Relaxed surfaces of K8O18Zr18Sc9N18 (Cm)

Miller indices refer to the conventional cell with roughly a = 16.7 Å, b = 9.7 Å, c = 11.5 Å, beta = 90.1°. A slab's termination, or an adsorbate's site, needn't be the most stable one. Unless it was free, the lattice is the bulk crystal's, which may come from another functional.

A (001) slab (8 K, 18 N, 18 O, 9 Sc and 18 Zr atoms), relaxed in r2SCAN with the first 27 atoms held:
71
Lattice="9.6369 0 0 4.8185 8.3455 0 0 0 25.1227" pbc="T T F"
Zr 9.637 1.836 10.891
Sc 3.212 1.851 10.881
Sc 6.425 1.851 10.881
Zr 4.818 4.633 10.916
Sc 8.029 4.63 10.869
Sc 11.245 4.63 10.869
Sc 6.414 7.419 10.859
Zr 9.637 7.417 10.907
Sc 12.86 7.419 10.859
N 1.605 2.78 12.109
N 4.818 2.775 12.113
N 8.032 2.78 12.109
N 3.208 5.558 12.109
N 6.429 5.558 12.109
N 9.637 5.558 12.103
N 4.818 8.34 12.106
N 8.033 8.339 12.109
N 11.241 8.339 12.109
Zr 1.607 0.922 13.539
Zr 4.818 0.921 13.539
Zr 8.03 0.922 13.539
Zr 3.208 3.705 13.54
Zr 6.428 3.705 13.54
Zr 9.637 3.705 13.538
Zr 4.818 6.488 13.54
Zr 8.03 6.486 13.539
Zr 11.244 6.486 13.539
K 3.043 0.003 7.864
K 6.594 0.003 7.864
K 1.543 2.656 7.854
K 8.094 2.656 7.854
K 4.818 2.763 7.872
K 9.637 5.553 7.864
K 6.349 5.702 7.86
K 12.925 5.702 7.86
O 1.615 0.945 9.746
O 4.818 0.898 9.672
O 8.022 0.945 9.746
O 3.22 3.718 9.673
O 6.417 3.718 9.673
O 9.637 3.684 9.679
O 4.818 6.454 9.745
O 8.038 6.496 9.682
O 11.236 6.496 9.682
N 1.61 2.78 14.957
N 4.818 2.773 14.957
N 8.027 2.78 14.957
N 6.429 5.561 14.957
N 9.637 5.554 14.956
N 12.845 5.561 14.957
N 4.818 8.337 14.957
N 8.027 8.342 14.957
N 11.246 8.342 14.957
Zr 3.212 1.85 16.29
Zr 6.425 1.85 16.29
Sc 9.637 1.849 16.295
Sc 4.818 4.632 16.295
Zr 8.031 4.632 16.29
Zr 11.243 4.632 16.29
Zr 6.424 7.414 16.29
Sc 9.637 7.414 16.295
Zr 12.85 7.414 16.29
O 1.615 0.918 17.201
O 4.818 0.933 17.2
O 8.022 0.918 17.201
O 3.204 3.699 17.2
O 6.433 3.699 17.2
O 9.637 3.715 17.201
O 4.818 6.496 17.201
O 8.022 6.481 17.2
O 11.252 6.481 17.2

A (001) slab (8 K, 18 N, 18 O, 9 Sc and 18 Zr atoms), relaxed in r2SCAN with the first 45 atoms held:
71
Lattice="9.6369 0 0 4.8185 8.3455 0 0 0 25.1227" pbc="T T F"
O 1.615 0.918 6.672
O 4.818 0.933 6.672
O 8.022 0.918 6.672
O 3.204 3.699 6.672
O 6.433 3.699 6.672
O 9.637 3.715 6.672
O 4.818 6.496 6.672
O 8.022 6.481 6.672
O 11.252 6.481 6.672
Zr 3.212 1.85 7.583
Zr 6.425 1.85 7.583
Sc 9.637 1.849 7.577
Sc 4.818 4.632 7.578
Zr 8.031 4.632 7.583
Zr 11.243 4.632 7.583
Zr 6.424 7.414 7.582
Sc 9.637 7.414 7.578
Zr 12.85 7.414 7.582
N 1.61 2.78 8.916
N 4.818 2.773 8.916
N 8.027 2.78 8.916
N 6.429 5.561 8.916
N 9.637 5.554 8.917
N 12.845 5.561 8.916
N 4.818 8.337 8.915
N 8.027 8.342 8.916
N 11.246 8.342 8.916
Zr 1.607 0.922 10.334
Zr 4.818 0.921 10.334
Zr 8.03 0.922 10.334
Zr 3.208 3.705 10.333
Zr 6.428 3.705 10.333
Zr 9.637 3.705 10.335
Zr 4.818 6.488 10.333
Zr 8.03 6.486 10.334
Zr 11.244 6.486 10.334
N 1.605 2.78 11.763
N 4.818 2.775 11.759
N 8.032 2.78 11.763
N 3.208 5.558 11.763
N 6.429 5.558 11.763
N 9.637 5.558 11.77
N 4.818 8.34 11.766
N 8.033 8.339 11.764
N 11.241 8.339 11.764
Zr 9.637 1.834 12.944
Zr 4.818 4.633 12.924
Zr 9.637 7.419 12.937
Sc 3.211 1.85 12.963
Sc 6.426 1.85 12.963
Sc 8.027 4.629 12.979
Sc 11.247 4.629 12.979
Sc 6.411 7.421 12.982
Sc 12.863 7.421 12.982
O 1.615 0.944 14.102
O 8.022 0.944 14.102
O 4.818 6.455 14.103
O 4.818 0.898 14.18
O 3.22 3.718 14.179
O 6.417 3.718 14.179
O 9.637 3.685 14.17
O 8.038 6.496 14.168
O 11.236 6.496 14.168
K 3.044 0.003 15.973
K 6.593 0.003 15.973
K 1.542 2.656 15.981
K 8.094 2.656 15.981
K 4.818 2.764 15.968
K 9.637 5.553 15.974
K 6.349 5.7 15.977
K 12.925 5.7 15.977

A (001) slab with CO added as an adsorbate (1 C, 8 K, 18 N, 19 O, 9 Sc and 18 Zr atoms), relaxed in r2SCAN with the first 45 atoms held:
73
Lattice="4.8185 8.3455 0 -4.8185 8.3455 0 0 0 25.1227" pbc="T T F"
O 0 3.715 6.672
O -1.615 6.481 6.672
O 1.615 6.481 6.672
O -3.203 9.263 6.672
O 0 9.278 6.672
O 3.203 9.263 6.672
O -1.615 12.045 6.672
O 1.615 12.045 6.672
O 0 14.841 6.672
Sc 0 1.849 7.577
Zr -1.606 4.632 7.583
Zr 1.606 4.632 7.583
Zr -3.213 7.414 7.582
Sc 0 7.414 7.578
Zr 3.213 7.414 7.582
Zr -1.606 10.195 7.583
Zr 1.606 10.195 7.583
Sc 0 12.977 7.578
N -3.208 5.561 8.916
N 0 5.554 8.917
N 3.208 5.561 8.916
N -1.609 8.342 8.916
N 1.609 8.342 8.916
N -3.209 11.125 8.916
N 0 11.118 8.916
N 3.209 11.125 8.916
N 0 16.682 8.915
Zr 0 3.705 10.335
Zr -1.607 6.486 10.334
Zr 1.607 6.486 10.334
Zr -3.211 9.268 10.334
Zr 0 9.267 10.334
Zr 3.211 9.268 10.334
Zr -1.61 12.051 10.333
Zr 1.61 12.051 10.333
Zr 0 14.833 10.333
N -1.605 2.78 11.763
N 1.605 2.78 11.763
N -3.208 5.558 11.763
N 0 5.558 11.77
N 3.208 5.558 11.763
N -1.604 8.339 11.764
N 1.604 8.339 11.764
N 0 11.12 11.759
N 0 16.686 11.766
Zr -0.004 7.421 12.946
Zr -0.003 12.979 12.93
Zr 0 1.835 12.954
Sc -1.608 4.623 12.984
Sc 1.615 4.633 12.991
Sc -3.225 7.418 12.991
Sc 3.225 7.422 12.994
Sc -1.609 10.194 12.972
Sc 1.608 10.197 12.97
O -3.207 9.298 14.093
O 3.198 9.283 14.088
O 0.019 14.795 14.097
O -0.003 3.686 14.166
O -1.598 6.495 14.169
O 1.604 6.502 14.168
O -0.017 9.246 14.168
O 1.6 12.045 14.168
O -1.593 12.076 14.17
K 1.566 2.718 15.998
K 0.021 5.56 15.969
K 1.691 8.381 15.987
K -0.024 11.099 15.957
K 1.587 13.92 15.965
K 3.372 5.867 16.075
K -1.948 8.323 16.059
K 3.339 10.906 16.055
C 4.655 8.585 17.067
O -4.363 7.575 17.229

A (001) slab (8 K, 18 N, 18 O, 9 Sc and 18 Zr atoms), relaxed in HSE06+D4 with the first 45 atoms held:
71
Lattice="4.8185 8.3455 0 -4.8185 8.3455 0 0 0 25.1227" pbc="T T F"
O 0 3.715 6.672
O -1.615 6.481 6.672
O 1.615 6.481 6.672
O -3.203 9.263 6.672
O 0 9.278 6.672
O 3.203 9.263 6.672
O -1.615 12.045 6.672
O 1.615 12.045 6.672
O 0 14.841 6.672
Sc 0 1.849 7.577
Zr -1.606 4.632 7.583
Zr 1.606 4.632 7.583
Zr -3.213 7.414 7.582
Sc 0 7.414 7.578
Zr 3.213 7.414 7.582
Zr -1.606 10.195 7.583
Zr 1.606 10.195 7.583
Sc 0 12.977 7.578
N -3.208 5.561 8.916
N 0 5.554 8.917
N 3.208 5.561 8.916
N -1.609 8.342 8.916
N 1.609 8.342 8.916
N -3.209 11.125 8.916
N 0 11.118 8.916
N 3.209 11.125 8.916
N 0 16.682 8.915
Zr 0 3.705 10.335
Zr -1.607 6.486 10.334
Zr 1.607 6.486 10.334
Zr -3.211 9.268 10.334
Zr 0 9.267 10.334
Zr 3.211 9.268 10.334
Zr -1.61 12.051 10.333
Zr 1.61 12.051 10.333
Zr 0 14.833 10.333
N -1.605 2.78 11.763
N 1.605 2.78 11.763
N -3.208 5.558 11.763
N 0 5.558 11.77
N 3.208 5.558 11.763
N -1.604 8.339 11.764
N 1.604 8.339 11.764
N 0 11.12 11.759
N 0 16.686 11.766
Zr 0 1.834 12.922
Zr 0 7.419 12.915
Sc -1.608 10.196 12.942
Sc 1.608 10.196 12.942
Zr 0 12.978 12.903
Sc -1.61 4.629 12.957
Sc 1.61 4.629 12.957
Sc -3.226 7.421 12.96
Sc 3.226 7.421 12.96
O 0 3.681 14.127
O -1.596 6.498 14.125
O 1.596 6.498 14.125
O 0 9.241 14.133
O -3.206 9.292 14.063
O 3.206 9.292 14.063
O -1.594 12.065 14.132
O 1.594 12.065 14.132
O 0 14.794 14.064
K 0 11.111 15.948
K 0 5.556 15.96
K -3.289 5.702 15.957
K 3.289 5.702 15.957
K -1.776 8.348 15.952
K 1.776 8.348 15.952
K -3.279 10.998 15.962
K 3.279 10.998 15.962

A (001) slab with CO added as an adsorbate (1 C, 8 K, 18 N, 19 O, 9 Sc and 18 Zr atoms), relaxed in HSE06+D4 with the first 45 atoms held:
73
Lattice="4.8185 8.3455 0 -4.8185 8.3455 0 0 0 25.1227" pbc="T T F"
O 0 3.715 6.672
O -1.615 6.481 6.672
O 1.615 6.481 6.672
O -3.203 9.263 6.672
O 0 9.278 6.672
O 3.203 9.263 6.672
O -1.615 12.045 6.672
O 1.615 12.045 6.672
O 0 14.841 6.672
Sc 0 1.849 7.577
Zr -1.606 4.632 7.583
Zr 1.606 4.632 7.583
Zr -3.213 7.414 7.582
Sc 0 7.414 7.578
Zr 3.213 7.414 7.582
Zr -1.606 10.195 7.583
Zr 1.606 10.195 7.583
Sc 0 12.977 7.578
N -3.208 5.561 8.916
N 0 5.554 8.917
N 3.208 5.561 8.916
N -1.609 8.342 8.916
N 1.609 8.342 8.916
N -3.209 11.125 8.916
N 0 11.118 8.916
N 3.209 11.125 8.916
N 0 16.682 8.915
Zr 0 3.705 10.335
Zr -1.607 6.486 10.334
Zr 1.607 6.486 10.334
Zr -3.211 9.268 10.334
Zr 0 9.267 10.334
Zr 3.211 9.268 10.334
Zr -1.61 12.051 10.333
Zr 1.61 12.051 10.333
Zr 0 14.833 10.333
N -1.605 2.78 11.763
N 1.605 2.78 11.763
N -3.208 5.558 11.763
N 0 5.558 11.77
N 3.208 5.558 11.763
N -1.604 8.339 11.764
N 1.604 8.339 11.764
N 0 11.12 11.759
N 0 16.686 11.766
Zr 0 1.834 12.922
Zr -0.003 7.42 12.91
Sc -1.609 10.194 12.938
Sc 1.609 10.197 12.938
Zr -0.002 12.979 12.897
Sc -1.608 4.624 12.95
Sc 1.613 4.632 12.954
Sc -3.227 7.42 12.957
Sc 3.225 7.423 12.96
O -0.003 3.683 14.128
O -1.596 6.497 14.133
O 1.599 6.5 14.13
O -0.016 9.242 14.133
O -3.209 9.298 14.063
O 3.203 9.286 14.057
O -1.589 12.078 14.135
O 1.597 12.053 14.136
O 0.014 14.792 14.066
K 0.014 5.554 15.926
K 1.698 8.369 15.932
K -3.247 11.063 15.941
K -0.013 11.102 15.916
K 1.574 13.955 15.907
K 3.338 5.8 15.981
K -1.874 8.333 15.969
K 3.323 10.932 15.99
C 4.638 8.632 17.141
O -4.387 7.633 17.249
